Relaxed structures: Cmcm NiB(010) on P-62m TaN(11-20)

3 cells of NiB(010) on 1 of TaN(11-20), with [100] along [0001]; the film is strained by +1.3% and −0.1% in the plane and −0.2% along its normal. The learned potential PET-MAD placed the film on the substrate, for up to three pairs of terminations. DFT then relaxed up to 6 Å on each side of the interface, with the rest of the substrate held and the rest of the film rigid, and the same atoms of each slab alone.

The interface (18 B, 15 N, 18 Ni and 15 Ta atoms), relaxed in r2SCAN+rVV10:
66
Lattice="2.905 0 0 0 8.9941 0 0 0 35.84" pbc="T T F"
Ta 0.001 0.013 6.694
N 0.002 4.512 6.949
Ta 1.455 2.999 7.048
Ta 1.452 6.022 7.04
N 0.003 1.608 7.889
N 0 7.407 7.884
Ta 0 4.498 9.325
Ta 1.455 1.494 9.488
Ta 1.454 7.506 9.487
N 0.001 0.003 10.05
N 0.001 2.785 10.434
N 0.002 6.211 10.431
Ta 0 0 12.048
Ta 1.452 2.998 12.048
Ta 1.452 5.996 12.048
N 0 4.497 12.605
N 0 1.766 13.068
N 0 7.228 13.068
Ta 1.452 1.512 14.645
Ta 1.452 7.481 14.645
Ta 0 4.496 14.651
N 2.905 -0.001 15.172
N 2.905 2.739 15.663
N 2.905 6.254 15.663
Ta 2.904 8.992 17.199
Ta 1.452 2.978 17.282
Ta 1.452 6.012 17.282
N 2.904 4.495 17.858
N 2.904 1.751 18.102
N 2.904 7.239 18.102
Ni 2.902 4.495 19.877
Ni 2.902 1.49 19.981
Ni 2.902 7.5 19.981
B 1.449 2.995 20.517
B 1.449 5.993 20.517
B 1.449 8.991 20.526
B 1.449 4.494 21.43
B 1.449 1.498 21.471
B 1.449 7.489 21.471
Ni 2.902 3.007 22.059
Ni 2.902 5.98 22.059
Ni 2.902 8.99 22.08
Ni 1.449 4.493 23.543
Ni 1.449 1.503 23.554
Ni 1.449 7.484 23.554
B 2.901 2.996 24.126
B 2.901 5.99 24.126
B 2.901 8.99 24.13
B 2.902 1.495 25.125
B 2.902 4.493 25.125
B 2.902 7.491 25.125
Ni 1.447 2.994 25.685
Ni 1.447 5.992 25.685
Ni 1.447 8.99 25.685
Ni 2.9 1.495 27.17
Ni 2.9 4.493 27.17
Ni 2.9 7.491 27.17
B 1.451 2.995 27.778
B 1.451 5.993 27.778
B 1.451 8.991 27.778
B 1.45 1.496 28.795
B 1.45 4.494 28.795
B 1.45 7.492 28.795
Ni 2.904 2.995 29.204
Ni 2.904 5.993 29.204
Ni 2.904 8.992 29.204

The strained slab of Cmcm NiB(010) alone (18 B and 18 Ni atoms), relaxed in r2SCAN+rVV10:
36
Lattice="2.905 0 0 0 8.9941 0 0 0 22.4" pbc="T T F"
Ni 2.901 1.494 6.621
Ni 2.901 4.492 6.621
Ni 2.901 7.49 6.621
B 1.449 2.993 7.004
B 1.449 5.991 7.004
B 1.449 8.989 7.004
B 1.449 1.494 8.026
B 1.449 4.492 8.026
B 1.449 7.49 8.026
Ni 2.902 2.993 8.649
Ni 2.902 5.99 8.649
Ni 2.902 8.989 8.649
Ni 1.449 1.493 10.121
Ni 1.449 4.492 10.121
Ni 1.449 7.489 10.121
B 2.901 2.992 10.694
B 2.901 5.99 10.694
B 2.901 8.988 10.694
B 2.902 1.493 11.696
B 2.902 4.491 11.696
B 2.902 7.489 11.696
Ni 1.447 2.992 12.256
Ni 1.447 5.99 12.256
Ni 1.447 8.988 12.256
Ni 2.901 1.493 13.741
Ni 2.901 4.491 13.741
Ni 2.901 7.489 13.741
B 1.451 2.993 14.349
B 1.451 5.991 14.349
B 1.451 8.989 14.349
B 1.45 1.494 15.366
B 1.45 4.492 15.366
B 1.45 7.49 15.366
Ni 2.904 2.994 15.775
Ni 2.904 5.992 15.775
Ni 2.904 8.99 15.775
